Relaxed point defects in GeY2Ca3S4 (Cm)

Each is one defect in a periodic cell, named by the atoms that it adds and removes. Nearby atoms may have rearranged, and its site needn't be the most stable one. Unless it was free, the lattice is the bulk crystal's, which may come from another functional.

One S vacancy (Ca15Ge5S19Y10, charge +2), relaxed in r2SCAN:
49
Lattice="0.0149 8.5437 -6.4133 6.3953 5.6958 6.4015 6.425 -5.6958 -6.425" pbc="T T T"
Ca 5.304 2.849 -10.186
S 7.76 2.853 -8.941
Y 7.726 5.723 -8.931
S 3.822 2.867 -7.796
Ca 3.842 5.679 -7.672
S 10.254 5.695 -7.75
Ge 6.429 0.007 -6.485
Y 6.402 -2.835 -6.412
Y 6.432 2.832 -6.403
Ge 6.492 5.748 -6.446
Ca 8.99 -0.022 -5.164
S 8.929 2.821 -5.064
Ca 2.614 2.864 -5.107
Ca 9.042 5.563 -5.146
Ca 2.561 8.544 -5.11
S 2.504 5.705 -5.049
S 5.186 -2.868 -3.87
Ca 5.113 0.014 -3.888
S 5.208 2.857 -3.877
Ca 11.54 2.852 -3.857
Ca 5.134 5.71 -3.86
S 11.595 5.712 -3.897
S 5.21 8.544 -3.903
S 7.685 -0.001 -2.555
S 7.728 5.72 -2.573
S 7.719 11.376 -2.562
S 1.294 2.842 -2.539
Y 7.691 2.825 -2.525
Y 1.282 5.681 -2.497
Y 7.608 8.545 -2.44
Ca 10.28 0.001 -1.463
S 3.765 -0.001 -1.344
S 10.227 2.846 -1.335
Ca 3.832 2.86 -1.264
S 3.848 5.674 -1.326
Ca 10.244 5.711 -1.297
Ca 3.841 8.531 -1.273
Y 6.182 -0.009 -0.128
Ge 12.75 0.008 -0.068
Ge 6.483 2.784 -0.033
Y 6.408 5.682 -0.016
Ge 6.432 8.544 -0.045
Y 6.392 11.415 0.015
Ca 9.027 2.98 1.277
S 2.489 2.846 1.356
S 8.889 5.724 1.357
Ca 5.117 2.819 2.549
S 5.18 5.691 2.492
Y 7.63 5.702 3.891

One Ge vacancy (Ca15Ge4S20Y10, charge +4), loosely relaxed in r2SCAN:
49
Lattice="0.0149 8.5437 -6.4133 6.3953 5.6958 6.4015 6.425 -5.6958 -6.425" pbc="T T T"
Ca 5.069 2.861 -10.109
S 7.7 2.846 -9.041
Y 7.691 5.698 -8.944
S 3.819 2.836 -7.703
Ca 3.837 5.693 -7.683
S 10.327 5.743 -7.731
Ge 6.444 0.04 -6.485
Ge 6.445 5.715 -6.5
Y 6.406 -2.633 -6.431
Y 6.422 2.903 -6.387
Y 6.424 8.544 -6.407
Ca 9.038 0.002 -5.14
S 8.914 2.839 -5.066
Ca 2.624 2.862 -5.118
Ca 9.01 5.678 -5.148
S 2.439 5.756 -5.111
Ca 2.749 8.545 -5.05
S 8.988 8.545 -5.076
S 5.228 -2.894 -3.954
S 11.647 5.755 -3.963
S 5.197 2.841 -3.887
Ca 11.517 2.839 -3.856
Ca 5.126 5.681 -3.866
S 5.231 8.533 -3.871
Ca 5.13 0.004 -3.838
S 7.688 -0.003 -2.566
Y 1.291 5.731 -2.552
S 1.25 2.768 -2.492
Y 7.675 2.843 -2.535
S 7.702 5.702 -2.544
Y 7.7 8.5 -2.544
S 7.664 11.468 -2.497
S 3.694 -0.009 -1.302
Ca 10.12 -0.008 -1.318
Ca 3.824 2.847 -1.272
S 10.304 2.787 -1.306
S 3.821 5.699 -1.332
Ca 10.236 5.692 -1.32
Ca 3.804 8.536 -1.261
Ge 6.434 2.84 -0.073
Ge 6.43 8.48 -0.054
Y 6.369 5.634 -0.046
Y 6.395 11.141 -0.02
S 2.418 2.777 1.304
Ca 9.007 2.827 1.258
S 8.917 5.694 1.316
Ca 5.112 2.836 2.547
S 5.23 5.68 2.655
Y 7.787 5.693 3.638

One Ca vacancy (Ca14Ge5S20Y10, charge -2), loosely relaxed in r2SCAN:
49
Lattice="0.0149 8.5437 -6.4133 6.3953 5.6958 6.4015 6.425 -5.6958 -6.425" pbc="T T T"
Ca 5.15 2.848 -10.271
S 7.667 2.84 -8.971
Y 7.759 5.639 -8.891
S 3.842 2.845 -7.75
S 10.255 5.776 -7.752
Ca 3.859 5.684 -7.677
Ge 6.442 -0.014 -6.472
Ge 6.445 5.681 -6.471
Y 6.435 -2.857 -6.412
Y 6.487 2.842 -6.426
Y 6.439 8.546 -6.407
Ca 9.028 0.041 -5.173
Ca 9.036 5.648 -5.174
Ca 2.553 2.844 -5.145
S 2.502 5.702 -5.054
Ca 2.615 8.539 -5.051
S 8.945 8.542 -5.065
S 8.869 2.849 -4.958
S 5.252 8.535 -3.973
S 5.199 -2.842 -3.879
Ca 5.129 -0.002 -3.868
S 5.176 2.845 -3.893
Ca 11.503 2.852 -3.931
S 11.615 5.689 -3.893
Ca 5.107 5.73 -3.836
S 7.711 -0.009 -2.564
S 7.707 5.698 -2.562
S 7.714 11.402 -2.564
S 1.28 2.845 -2.545
Y 7.669 2.846 -2.506
Y 1.334 5.742 -2.468
Y 7.635 8.537 -2.504
S 3.825 -0.019 -1.34
Ca 10.26 0.009 -1.276
Ca 3.84 2.832 -1.275
S 10.253 2.86 -1.338
S 3.832 5.607 -1.329
Ca 10.251 5.706 -1.285
Ge 0.05 -0.001 -0.052
Ge 6.369 8.551 -0.11
Ge 6.429 2.862 -0.044
Y 6.361 5.735 -0.034
Y 6.362 11.355 -0.034
Ca 8.992 2.851 1.274
S 8.907 5.694 1.34
S 2.499 2.852 1.368
S 5.181 5.696 2.523
Ca 5.094 2.8 2.588
Y 7.669 5.705 3.897

One Ca vacancy (Ca14Ge5S20Y10, charge -1, atomic moments summing to 0.5 μB), loosely relaxed in r2SCAN:
49
Lattice="0.0149 8.5437 -6.4133 6.3953 5.6958 6.4015 6.425 -5.6958 -6.425" pbc="T T T"
Ca 5.154 2.853 -10.263
S 7.663 2.843 -8.969
Y 7.762 5.635 -8.891
S 3.779 2.847 -7.733
Ca 3.859 5.691 -7.677
S 10.284 5.75 -7.741
Ge 6.442 0 -6.478
Ge 6.442 5.679 -6.476
Y 6.435 -2.83 -6.404
Y 6.503 2.848 -6.412
Y 6.435 8.52 -6.423
Ca 9.03 0.032 -5.172
Ca 9.032 5.642 -5.178
Ca 2.576 2.854 -5.124
S 2.489 5.686 -5.067
Ca 2.613 8.54 -5.051
S 8.954 8.54 -5.084
S 8.889 2.843 -4.965
S 5.196 -2.843 -3.877
Ca 5.133 -0.005 -3.868
S 5.175 2.838 -3.889
Ca 11.495 2.857 -3.872
S 11.608 5.697 -3.895
S 5.266 8.532 -3.945
Ca 5.114 5.715 -3.847
S 7.718 -0.013 -2.564
S 1.285 2.85 -2.56
S 7.708 5.696 -2.562
Y 7.662 8.532 -2.595
S 7.712 11.397 -2.562
Y 7.674 2.836 -2.511
Y 1.326 5.754 -2.471
S 3.825 -0.01 -1.34
Ca 10.262 0.003 -1.288
Ca 3.838 2.837 -1.268
S 10.241 2.853 -1.32
S 3.848 5.63 -1.331
Ca 10.25 5.702 -1.282
Ge 6.356 8.547 -0.104
Ge 0.045 0.027 -0.048
Ge 6.43 2.829 -0.047
Y 6.348 5.635 -0.035
Y 6.357 11.451 -0.025
Ca 8.994 2.854 1.276
S 8.884 5.721 1.326
S 2.496 2.846 1.372
S 5.188 5.699 2.523
Ca 5.096 2.809 2.578
Y 7.665 5.705 3.903

One Y vacancy (Ca15Ge5S20Y9, charge -3), loosely relaxed in r2SCAN:
49
Lattice="0.0149 8.5437 -6.4133 6.3953 5.6958 6.4015 6.425 -5.6958 -6.425" pbc="T T T"
Ca 5.049 2.849 -10.259
S 7.72 2.845 -8.965
Y 7.693 5.696 -8.907
S 10.238 5.687 -7.764
Ca 3.813 5.641 -7.688
S 3.986 2.852 -7.64
Ge 6.451 -0.016 -6.469
Ge 6.444 5.706 -6.475
Y 6.412 -2.856 -6.423
Y 6.417 2.855 -6.423
Y 6.441 8.552 -6.313
Ca 2.575 2.851 -5.21
S 8.979 8.537 -5.213
Ca 9.014 0.001 -5.139
S 8.908 2.84 -5.051
S 2.514 5.691 -5.053
Ca 8.981 5.727 -5.093
Ca 2.563 8.543 -5.14
S 5.033 8.533 -3.968
S 5.183 -2.841 -3.872
Ca 5.11 0.003 -3.862
S 5.175 2.844 -3.858
Ca 11.544 2.85 -3.915
S 11.598 5.717 -3.885
Ca 5.191 5.754 -3.831
S 7.693 -0.02 -2.573
S 7.719 5.54 -2.551
Y 7.676 2.848 -2.489
S 1.302 2.868 -2.536
Y 1.26 5.69 -2.495
S 7.716 11.548 -2.546
S 3.826 -0.001 -1.353
Ca 10.24 0.001 -1.285
Ca 3.852 2.836 -1.267
S 10.242 2.859 -1.331
S 3.813 5.685 -1.349
Ca 10.212 5.76 -1.301
Ca 3.914 8.541 -1.324
Ge 6.413 8.543 -0.06
Ge 6.41 2.851 -0.033
Y 6.436 5.76 -0.042
Y 6.427 11.322 -0.048
Ca 8.951 2.802 1.323
S 8.92 5.696 1.33
S 2.487 2.864 1.367
S 5.173 5.675 2.531
Ca 5.172 2.781 2.585
Y 7.648 5.695 3.924
Ge 6.392 5.703 6.38

One Y vacancy (Ca15Ge5S20Y9, charge -1), relaxed in r2SCAN:
49
Lattice="0.0149 8.5437 -6.4133 6.3953 5.6958 6.4015 6.425 -5.6958 -6.425" pbc="T T T"
Ca 5.159 2.852 -10.256
S 7.735 2.859 -8.985
Y 7.708 5.748 -8.942
S 10.252 5.702 -7.752
S 3.837 2.861 -7.715
Ca 3.844 5.735 -7.697
Ge 6.429 0.021 -6.481
Y 6.422 2.865 -6.453
Ge 6.44 5.658 -6.484
Y 6.419 -2.855 -6.415
Ca 2.678 8.539 -5.196
Ca 9.018 0 -5.147
Ca 2.614 2.836 -5.141
S 8.918 2.874 -5.083
S 2.508 5.694 -5.068
Ca 9.006 5.75 -5.136
S 9.024 8.546 -4.975
S 5.211 -2.831 -3.892
Ca 11.527 2.837 -3.879
S 5.205 2.852 -3.893
Ca 5.13 5.74 -3.871
S 11.613 5.679 -3.896
Ca 5.148 0.003 -3.798
S 5.143 8.543 -3.782
S 7.752 -0.002 -2.63
S 1.289 2.865 -2.55
S 7.701 5.679 -2.57
Y 7.634 8.542 -2.612
S 7.686 11.369 -2.559
Y 7.685 2.789 -2.544
Y 1.276 5.695 -2.505
S 3.714 -0.008 -1.423
Ca 3.839 2.787 -1.288
S 10.237 2.85 -1.341
S 3.822 5.662 -1.342
Ca 10.228 5.707 -1.276
Ca 3.84 8.541 -1.284
Ca 10.166 0 -1.208
Ge 6.433 2.893 -0.064
Ge 6.444 8.517 -0.051
Y 6.411 5.683 -0.008
Y 6.4 11.388 0.006
S 2.494 2.842 1.333
Ca 8.992 2.796 1.283
S 8.903 5.68 1.313
Ca 5.105 2.801 2.541
S 5.17 5.684 2.511
Y 7.638 5.686 3.887
Ge 6.407 5.692 6.353

One Y vacancy (Ca15Ge5S20Y9, charge -2, atomic moments summing to 0.4 μB), relaxed in r2SCAN:
49
Lattice="0.0149 8.5437 -6.4133 6.3953 5.6958 6.4015 6.425 -5.6958 -6.425" pbc="T T T"
Ca 5.037 2.852 -10.256
S 7.696 2.848 -8.972
Y 7.69 5.7 -8.913
S 10.244 5.69 -7.762
Ca 3.813 5.644 -7.686
S 3.957 2.847 -7.636
Ge 6.448 -0.011 -6.48
Ge 6.443 5.697 -6.476
Y 6.406 -2.836 -6.416
Y 6.405 2.853 -6.426
Y 6.445 8.529 -6.304
Ca 2.633 2.849 -5.168
S 8.976 8.536 -5.213
Ca 9.005 -0.003 -5.14
S 8.941 2.849 -5.069
S 2.509 5.694 -5.057
Ca 8.975 5.736 -5.089
Ca 2.572 8.549 -5.133
S 5.184 -2.843 -3.875
Ca 5.113 -0.002 -3.856
S 5.197 2.843 -3.853
Ca 11.539 2.854 -3.905
S 11.612 5.698 -3.913
S 5.046 8.536 -3.936
Ca 5.181 5.749 -3.834
S 7.693 -0.016 -2.568
S 1.295 2.866 -2.555
Y 7.685 2.841 -2.494
S 7.702 5.552 -2.531
Y 1.269 5.7 -2.5
S 7.694 11.528 -2.523
S 3.828 0 -1.344
Ca 10.236 0.006 -1.283
Ca 3.849 2.833 -1.265
S 10.251 2.859 -1.342
S 3.82 5.684 -1.341
Ca 10.208 5.75 -1.298
Ca 3.855 8.544 -1.349
Ge 6.431 8.543 -0.074
Ge 6.418 2.824 -0.036
Y 6.439 5.657 -0.04
Y 6.43 11.429 -0.047
Ca 8.955 2.788 1.331
S 8.916 5.685 1.335
S 2.486 2.865 1.36
S 5.185 5.704 2.5
Ca 5.155 2.786 2.581
Y 7.664 5.693 3.92
Ge 6.395 5.729 6.374

One interstitial S atom (Ca15Ge5S21Y10, charge -2), loosely relaxed in r2SCAN:
51
Lattice="0.0149 8.5437 -6.4133 6.3953 5.6958 6.4015 6.425 -5.6958 -6.425" pbc="T T T"
Ca 5.131 2.846 -10.275
S 7.695 2.834 -9.015
Y 7.634 5.7 -8.905
S 3.816 2.881 -7.762
S 10.252 5.707 -7.788
Ca 3.836 5.701 -7.673
Ge 6.488 0.042 -6.479
Y 6.408 -2.82 -6.387
Y 6.412 2.871 -6.44
Ge 6.377 5.7 -6.441
Y 6.356 8.529 -6.424
S 8.813 3.068 -5.405
Ca 9.05 -0.031 -5.223
Ca 8.973 5.733 -5.182
Ca 2.597 2.864 -5.125
S 2.495 5.701 -5.054
Ca 2.571 8.548 -5.128
S 8.879 8.559 -5.005
Ca 5.079 -0.016 -3.885
S 5.178 2.837 -3.889
Ca 5.121 5.679 -3.87
S 11.597 5.713 -3.904
S 5.162 8.519 -3.863
S 5.161 -2.89 -3.838
Ca 11.623 2.886 -3.841
S 9.728 1.326 -3.167
Y 7.741 2.799 -2.601
S 7.756 5.681 -2.595
S 7.342 -0.226 -2.462
S 1.328 2.857 -2.528
Y 1.267 5.712 -2.49
Y 7.659 8.537 -2.499
S 7.711 11.359 -2.516
S 3.852 5.687 -1.372
S 3.778 -0.003 -1.315
Ca 3.864 2.84 -1.284
Ca 10.279 5.769 -1.254
Ca 3.827 8.561 -1.296
Ca 10.155 -0.035 -1.084
S 10.345 3.132 -0.939
Ge 6.456 2.796 -0.126
Y 6.487 5.658 -0.058
Ge 6.427 8.543 -0.065
Y 6.392 11.398 -0.007
Ca 8.957 2.879 1.332
S 8.953 5.753 1.341
S 2.505 2.842 1.384
S 5.563 5.452 2.354
Ca 5.142 2.806 2.501
Y 7.674 5.681 3.895
Ge 6.404 5.696 6.357

One interstitial Ge atom (Ca15Ge6S20Y10, charge +2), loosely relaxed in r2SCAN:
51
Lattice="0.0149 8.5437 -6.4133 6.3953 5.6958 6.4015 6.425 -5.6958 -6.425" pbc="T T T"
Ca 5.278 3.057 -9.907
S 7.818 2.873 -8.951
Y 7.739 5.747 -8.96
S 10.274 5.701 -7.954
S 3.828 2.868 -7.659
Ca 3.887 5.732 -7.69
Ge 6.471 0.04 -6.48
Ge 6.457 5.707 -6.518
Y 6.427 -2.726 -6.427
Y 6.467 2.881 -6.38
Ge 11.024 7.305 -5.85
Ca 9.038 0.009 -5.209
Ca 2.65 2.839 -5.086
S 8.975 2.856 -5.084
Ca 8.934 5.644 -5.134
S 2.572 5.707 -5.053
Ca 2.671 8.564 -5.096
S 8.898 8.654 -5.037
S 5.219 -2.78 -3.909
Ca 5.123 0.043 -3.882
S 5.224 2.875 -3.888
Ca 11.592 2.902 -3.905
Ca 5.165 5.713 -3.877
S 5.234 8.542 -3.899
S 11.739 5.727 -3.768
S 7.669 0.024 -2.625
Y 7.688 2.869 -2.554
S 7.741 5.705 -2.572
Y 7.708 8.527 -2.551
S 7.754 11.419 -2.573
S 1.315 2.835 -2.529
Y 1.357 5.733 -2.49
Ca 10.188 0.191 -1.684
S 10.278 2.905 -1.386
S 3.8 0.019 -1.316
Ca 3.863 2.86 -1.279
S 3.886 5.708 -1.331
Ca 10.268 5.735 -1.281
Ca 3.9 8.565 -1.287
Ge 6.478 2.843 -0.11
Y 6.437 5.652 -0.057
Ge 6.494 8.495 -0.077
Y 6.661 11.179 -0.051
Ge 0.018 0.025 -0.029
Y 6.42 0.009 -0.036
Ca 9.031 2.883 1.233
S 2.497 2.853 1.295
S 8.917 5.709 1.358
Ca 5.162 2.835 2.472
S 5.245 5.716 2.462
Y 7.718 5.707 3.816

One interstitial Ge atom (Ca15Ge6S20Y10, charge -2), loosely relaxed in r2SCAN:
51
Lattice="0.0149 8.5437 -6.4133 6.3953 5.6958 6.4015 6.425 -5.6958 -6.425" pbc="T T T"
Ca 5.179 2.75 -9.904
S 7.746 2.832 -8.898
Y 7.641 5.695 -8.895
S 10.248 5.656 -7.76
S 3.776 2.848 -7.562
Ca 3.807 5.707 -7.648
Ge 6.372 -0.019 -6.469
Ge 0.133 8.477 -6.46
Y 6.281 -2.863 -6.36
Y 6.379 2.832 -6.364
Ge 6.398 5.659 -6.438
Ca 8.938 -0.028 -5.178
Ca 2.537 2.843 -5.071
S 8.88 2.797 -5.067
Ca 8.995 5.603 -5.14
Ca 2.599 8.544 -5.06
Ge 8.815 8.457 -5.053
S 2.478 5.696 -5.032
Ca 11.497 2.84 -3.905
S 11.603 5.67 -3.885
Ca 5.053 0.029 -3.848
S 5.123 2.86 -3.839
Ca 5.094 5.701 -3.848
S 5.13 8.526 -3.84
S 5.199 -2.709 -3.696
S 7.596 -0.001 -2.637
S 1.218 2.83 -2.502
Y 7.619 2.853 -2.516
Y 1.234 5.661 -2.476
S 7.646 5.675 -2.537
Y 7.681 8.539 -2.526
S 7.66 11.416 -2.524
Ca 10.133 -0.092 -1.604
S 10.155 2.965 -1.506
S 3.745 0.005 -1.305
S 3.779 5.676 -1.328
Ca 10.182 5.713 -1.296
Ca 3.832 8.512 -1.266
Ca 3.774 2.835 -1.246
Ge 6.366 2.855 -0.058
Y 6.361 -0.004 -0.037
Y 6.375 5.663 -0.022
Ge 6.395 8.519 -0.041
Y 6.385 11.303 0.009
S 10.86 0.768 0.648
Ca 8.991 2.852 1.253
S 8.869 5.695 1.344
S 2.434 2.834 1.373
Ca 5.089 2.801 2.538
S 5.147 5.67 2.463
Y 7.616 5.679 3.842

One interstitial Ge atom (Ca15Ge6S20Y10, charge +1, atomic moments summing to 0.6 μB), loosely relaxed in r2SCAN:
51
Lattice="0.0149 8.5437 -6.4133 6.3953 5.6958 6.4015 6.425 -5.6958 -6.425" pbc="T T T"
Ca 5.195 3.079 -9.976
S 7.768 2.871 -8.957
Y 7.721 5.744 -8.976
S 10.213 5.688 -8.008
S 3.825 2.876 -7.664
Ca 3.897 5.743 -7.71
Ge 6.475 0.048 -6.467
Ge 6.444 5.718 -6.525
Y 6.435 -2.735 -6.426
Y 6.466 2.898 -6.388
Ge 11.24 7.107 -5.761
Ca 9.042 0.02 -5.177
Ca 8.926 5.702 -5.156
Ca 2.634 2.839 -5.093
S 8.967 2.882 -5.098
Ca 2.676 8.561 -5.09
S 2.625 5.703 -5.04
S 8.78 8.674 -5.044
S 5.203 -2.763 -3.928
Ca 5.131 0.051 -3.871
S 5.219 2.877 -3.893
Ca 11.579 2.902 -3.911
Ca 5.185 5.714 -3.869
S 5.218 8.55 -3.894
S 11.743 5.743 -3.71
S 7.693 0.036 -2.605
Y 7.707 2.874 -2.562
S 7.744 5.708 -2.556
Y 7.707 8.52 -2.567
S 7.788 11.419 -2.644
S 1.308 2.836 -2.53
Y 1.359 5.74 -2.49
Ca 10.194 0.107 -1.497
S 10.277 2.882 -1.379
S 3.804 0.027 -1.329
Ca 3.855 2.87 -1.289
S 3.876 5.721 -1.329
Ca 10.267 5.729 -1.268
Ca 3.883 8.589 -1.301
Ge 6.454 2.857 -0.132
Ge 6.465 8.476 -0.083
Y 6.789 11.176 -0.145
Ge 0.094 0.002 -0.031
Y 6.408 0.025 -0.024
Y 6.423 5.661 -0.028
Ca 9.013 2.879 1.218
S 2.491 2.856 1.274
S 8.923 5.713 1.342
Ca 5.137 2.853 2.47
S 5.218 5.724 2.513
Y 7.71 5.708 3.821

One interstitial Ge atom (Ca15Ge6S20Y10, charge -1, atomic moments summing to 0.5 μB), loosely relaxed in r2SCAN:
51
Lattice="0.0149 8.5437 -6.4133 6.3953 5.6958 6.4015 6.425 -5.6958 -6.425" pbc="T T T"
Ca 5.21 2.787 -9.877
S 7.763 2.835 -8.881
Y 7.654 5.698 -8.912
S 10.25 5.671 -7.745
S 3.774 2.851 -7.564
Ca 3.797 5.704 -7.645
Ge 6.377 -0.026 -6.47
Ge 6.405 5.66 -6.45
Ge 0.152 8.495 -6.466
Y 6.292 -2.876 -6.366
Y 6.389 2.822 -6.362
Ca 8.946 -0.028 -5.185
S 8.881 2.809 -5.057
Ca 2.548 2.851 -5.061
Ca 8.993 5.607 -5.135
Ca 2.601 8.54 -5.051
Ge 8.69 8.51 -5.098
S 2.475 5.697 -5.024
Ca 5.051 0.026 -3.859
Ca 11.504 2.848 -3.89
Ca 5.098 5.702 -3.851
S 11.586 5.696 -3.886
S 5.136 2.862 -3.836
S 5.131 8.526 -3.841
S 5.2 -2.731 -3.713
S 7.589 0.001 -2.651
S 1.224 2.834 -2.497
Y 7.631 2.848 -2.519
Y 1.237 5.664 -2.476
S 7.661 5.675 -2.528
Y 7.652 8.536 -2.487
S 7.663 11.402 -2.532
Ca 10.13 -0.07 -1.639
S 10.165 2.943 -1.489
S 3.729 -0.001 -1.319
S 3.795 5.667 -1.329
Ca 10.191 5.709 -1.285
Ca 3.838 8.512 -1.26
Ca 3.779 2.828 -1.242
Y 6.285 -0.03 -0.092
Ge 6.391 2.824 -0.032
Y 6.379 5.664 -0.021
Ge 6.399 8.525 -0.024
Y 6.382 11.326 0.011
S 10.818 0.66 0.66
Ca 9.031 2.883 1.258
S 8.872 5.7 1.338
S 2.441 2.836 1.375
S 5.154 5.671 2.452
Ca 5.089 2.797 2.551
Y 7.614 5.683 3.83

One interstitial Ca atom (Ca16Ge5S20Y10, charge +2), relaxed in r2SCAN:
51
Lattice="0.0149 8.5437 -6.4133 6.3953 5.6958 6.4015 6.425 -5.6958 -6.425" pbc="T T T"
Ca 5.146 2.869 -10.285
S 7.712 2.835 -9.002
Y 7.694 5.693 -8.948
S 10.254 5.743 -7.9
S 3.823 2.845 -7.745
Ca 3.905 5.692 -7.733
Ge 6.443 0.001 -6.502
Ge 6.441 5.687 -6.497
Y 6.448 -2.813 -6.379
Y 6.412 2.839 -6.438
Ca 10.579 4.258 -5.838
Ca 2.624 8.583 -5.183
Ca 9.009 -0.044 -5.133
Ca 2.616 2.85 -5.126
S 2.563 5.721 -5.053
S 8.908 8.646 -5.036
S 8.778 2.73 -4.936
Ca 8.647 6.009 -4.881
S 5.268 8.519 -3.988
S 5.206 -2.842 -3.895
Ca 5.141 0.008 -3.878
S 5.195 2.833 -3.889
Ca 5.12 5.626 -3.889
S 11.577 5.71 -3.906
Ca 11.679 2.657 -3.578
S 7.716 -0.006 -2.56
S 7.751 11.413 -2.564
Y 7.655 2.833 -2.456
S 1.364 2.851 -2.524
Y 1.27 5.676 -2.494
Y 7.696 8.607 -2.472
S 7.643 5.732 -2.442
Ca 3.886 8.286 -1.736
S 3.852 -0.009 -1.354
S 3.825 5.628 -1.359
Ca 10.242 0.002 -1.258
Ca 3.866 2.825 -1.274
S 10.216 2.851 -1.283
Ca 10.231 5.696 -1.241
Ge 0.035 0.046 -0.068
Y 6.4 0.024 -0.087
Ge 6.426 2.858 -0.034
Ge 6.375 8.566 -0.035
Y 6.682 11.556 -0.042
Y 6.385 5.679 0.05
Ca 9.003 2.897 1.278
S 8.894 5.726 1.344
S 2.501 2.842 1.351
Ca 5.132 2.839 2.517
S 5.189 5.651 2.557
Y 7.72 5.712 3.893

One interstitial Y atom (Ca15Ge5S20Y11, charge +3), loosely relaxed in r2SCAN:
51
Lattice="0.0149 8.5437 -6.4133 6.3953 5.6958 6.4015 6.425 -5.6958 -6.425" pbc="T T T"
Ca 5.259 3.121 -10.08
S 7.757 2.897 -9.02
Y 7.701 5.763 -8.995
S 10.265 5.775 -8.013
S 3.799 2.913 -7.77
Ca 3.855 5.775 -7.775
Ge 6.388 0.046 -6.553
Ge 6.418 5.741 -6.563
Y 6.415 -2.745 -6.489
Y 6.365 2.863 -6.49
Ca 10.526 7.103 -5.84
Ca 8.958 -0.011 -5.296
Ca 2.595 2.887 -5.17
Ca 2.566 8.605 -5.19
S 8.888 2.771 -5.127
S 2.521 5.76 -5.12
S 8.788 8.755 -5.046
Ca 8.601 5.373 -4.944
S 5.201 -2.721 -3.959
S 5.172 2.902 -3.958
Ca 11.563 2.975 -4.008
S 5.168 8.579 -3.952
Ca 5.094 0.077 -3.93
Ca 5.064 5.75 -3.914
S 11.591 5.759 -3.924
S 7.724 11.473 -2.655
S 7.738 0.044 -2.611
S 1.277 2.898 -2.606
Y 7.586 2.858 -2.572
Y 7.644 8.591 -2.577
Y 1.281 5.745 -2.545
S 7.633 5.737 -2.537
Y 10.348 0.31 -1.789
S 10.221 2.925 -1.487
S 3.775 0.061 -1.377
S 3.804 5.751 -1.402
Ca 3.818 2.902 -1.343
Ca 10.205 5.786 -1.324
Ca 3.842 8.597 -1.349
Ge 12.689 0.045 -0.176
Y 6.672 11.304 -0.163
Y 6.369 0.042 -0.051
Ge 6.417 2.891 -0.138
Y 6.379 5.715 -0.102
Ge 6.424 8.572 -0.129
Ca 8.993 2.963 1.194
S 2.456 2.875 1.257
S 8.862 5.765 1.286
Ca 5.121 2.854 2.413
S 5.186 5.782 2.395
Y 7.725 5.776 3.794

S in place of one Ge atom (Ca15Ge4S21Y10, charge +2), loosely relaxed in r2SCAN:
50
Lattice="0.0149 8.5437 -6.4133 6.3953 5.6958 6.4015 6.425 -5.6958 -6.425" pbc="T T T"
Ca 5.13 2.848 -10.258
S 7.713 2.845 -9.018
Y 7.703 5.707 -8.922
S 3.839 2.838 -7.754
Ca 3.853 5.679 -7.691
S 10.299 5.733 -7.748
Ge 6.437 0.016 -6.476
Ge 6.441 5.706 -6.487
Y 6.417 -2.737 -6.424
Y 6.419 2.874 -6.42
Ca 9.01 -0.005 -5.14
Ca 2.601 2.85 -5.132
S 8.917 2.842 -5.076
S 2.467 5.726 -5.08
Ca 9.001 5.686 -5.142
Ca 2.612 8.54 -5.12
S 8.965 8.554 -5.081
S 5.218 -2.88 -3.927
Ca 5.125 -0.002 -3.854
S 5.194 2.844 -3.898
Ca 11.525 2.859 -3.885
Ca 5.122 5.696 -3.866
S 11.627 5.73 -3.937
S 5.208 8.541 -3.899
S 7.713 -0.002 -2.561
S 7.713 5.697 -2.554
S 1.274 2.803 -2.519
Y 7.677 2.841 -2.521
Y 1.277 5.7 -2.502
Y 7.686 8.525 -2.521
S 7.681 11.436 -2.529
S 3.751 -0.008 -1.31
Ca 10.238 0.002 -1.285
S 10.28 2.815 -1.33
Ca 3.843 2.853 -1.281
S 3.823 5.702 -1.332
Ca 10.248 5.698 -1.296
Ca 3.833 8.549 -1.282
Ge 6.431 2.842 -0.07
Ge 6.428 8.526 -0.068
Y 6.42 0 -0.012
Y 6.401 5.669 -0.024
Y 6.402 11.282 -0.009
S 2.455 2.809 1.325
Ca 8.988 2.853 1.272
S 8.892 5.703 1.369
Ca 5.099 2.834 2.533
S 5.203 5.695 2.591
Y 7.701 5.694 3.823
S 6.425 5.698 6.33

S in place of one Ca atom (Ca14Ge5S21Y10, charge -2), loosely relaxed in r2SCAN:
50
Lattice="0.0149 8.5437 -6.4133 6.3953 5.6958 6.4015 6.425 -5.6958 -6.425" pbc="T T T"
Ca 5.099 2.85 -10.249
S 7.642 2.826 -8.973
Y 7.723 5.614 -8.873
S 3.811 2.843 -7.736
Ca 3.811 5.654 -7.663
S 10.259 5.774 -7.735
Ge 6.384 -0.004 -6.468
Ge 6.406 5.683 -6.455
Y 6.4 -2.831 -6.403
Y 6.474 2.846 -6.428
Ca 8.985 0.023 -5.205
Ca 8.993 5.652 -5.175
Ca 2.737 2.816 -5.068
Ca 2.562 8.537 -5.074
S 8.867 2.845 -4.964
S 2.481 5.702 -5.046
S 8.894 8.536 -5.031
S 5.185 8.602 -4.184
S 5.171 -2.859 -3.865
Ca 5.112 -0.028 -3.858
S 5.215 2.837 -3.862
Ca 11.454 2.865 -3.856
S 11.55 5.7 -3.893
Ca 5.069 5.8 -3.761
S 7.708 -0.021 -2.596
S 7.709 5.698 -2.565
S 7.63 11.383 -2.552
S 1.241 2.805 -2.534
Y 7.653 2.845 -2.501
Y 1.259 5.707 -2.48
Y 7.491 8.521 -2.488
S 3.764 -0.074 -1.371
S 3.648 5.347 -1.357
Ca 10.211 0.017 -1.271
Ca 3.813 2.708 -1.256
S 10.223 2.859 -1.309
Ca 10.2 5.72 -1.264
S 5.13 7.956 -1.181
Y 6.43 0.009 -0.066
Ge 6.418 2.872 -0.058
Y 6.301 5.783 -0.066
Y 6.339 11.487 -0.006
Ge 6.703 8.679 0.212
Ca 8.948 2.846 1.292
S 2.447 2.836 1.383
S 8.892 5.672 1.36
Ca 5.048 2.829 2.546
S 5.128 5.723 2.496
Y 7.608 5.711 3.88
Ge 6.389 5.731 6.353
